Relaxed structures: Fm-3m Pt(111) on I4/mmm NbPd3(112)

4 cells of Pt(111) on 1 of NbPd3(112), with [1-21] along [11-1]; the film is strained by +0.7% and −1.0% in the plane and +0.3% along its normal. The learned potential PET-MAD placed the film on the substrate, for up to three pairs of terminations. DFT then relaxed up to 6 Å on each side of the interface, with the rest of the substrate held and the rest of the film rigid, and the same atoms of each slab alone.

The interface (Nb6Pd18Pt24), relaxed in r2SCAN+rVV10:
48
Lattice="4.8551 0 0 0 5.5102 0 0 0 38.4" pbc="T T F"
Pd 1.896 0.001 6.703
Pd 4.288 1.378 6.766
Pd 4.288 4.139 6.771
Nb 1.923 2.757 6.934
Nb 3.44 5.51 8.933
Pd 1.03 1.377 9.036
Pd 3.478 2.754 9.02
Pd 1.031 4.133 9.037
Pd 0.165 0 11.284
Pd 2.592 1.378 11.284
Nb 0.165 2.755 11.284
Pd 2.592 4.133 11.284
Nb 1.719 0 13.548
Pd 4.142 1.376 13.539
Pd 1.713 2.755 13.533
Pd 4.142 4.133 13.539
Pd 3.254 -0.001 15.798
Pd 0.851 1.375 15.79
Nb 3.296 2.755 15.817
Pd 0.851 4.134 15.79
Pd 2.436 1.38 18.015
Pd 4.816 2.754 18.033
Pd 2.436 4.128 18.015
Nb 0.028 5.509 18.128
Pt 4.006 1.369 20.284
Pt 1.595 2.754 20.334
Pt 4.006 4.138 20.284
Pt 1.545 5.509 20.283
Pt 0.748 1.377 22.602
Pt 3.179 2.753 22.632
Pt 0.748 4.129 22.602
Pt 3.18 5.508 22.6
Pt 2.339 1.37 24.882
Pt 4.771 2.753 24.882
Pt 2.339 4.137 24.882
Pt 4.77 5.508 24.878
Pt 3.948 1.376 27.131
Pt 1.52 2.753 27.131
Pt 3.948 4.131 27.131
Pt 1.52 5.509 27.131
Pt 0.707 1.375 29.387
Pt 3.135 2.753 29.387
Pt 0.707 4.13 29.387
Pt 3.135 5.508 29.387
Pt 4.749 0 31.681
Pt 2.322 1.378 31.681
Pt 4.749 2.756 31.681
Pt 2.322 4.133 31.681

The strained slab of Fm-3m Pt(111) alone (Pt24), relaxed in r2SCAN+rVV10:
24
Lattice="4.8551 0 0 0 5.5102 0 0 0 25.6" pbc="T T F"
Pt 4.009 1.377 7.161
Pt 1.582 2.754 7.16
Pt 4.009 4.132 7.161
Pt 1.581 5.509 7.161
Pt 0.744 1.37 9.441
Pt 3.172 2.748 9.441
Pt 0.744 4.125 9.441
Pt 3.172 5.503 9.44
Pt 2.342 1.365 11.686
Pt 4.769 2.742 11.686
Pt 2.342 4.12 11.686
Pt 4.769 5.497 11.686
Pt 3.949 1.362 13.928
Pt 1.522 2.739 13.928
Pt 3.949 4.117 13.928
Pt 1.522 5.495 13.928
Pt 0.709 1.361 16.183
Pt 3.137 2.739 16.183
Pt 0.709 4.116 16.183
Pt 3.137 5.494 16.183
Pt 2.323 1.364 18.477
Pt 4.751 2.741 18.477
Pt 2.323 4.119 18.477
Pt 4.751 5.496 18.477
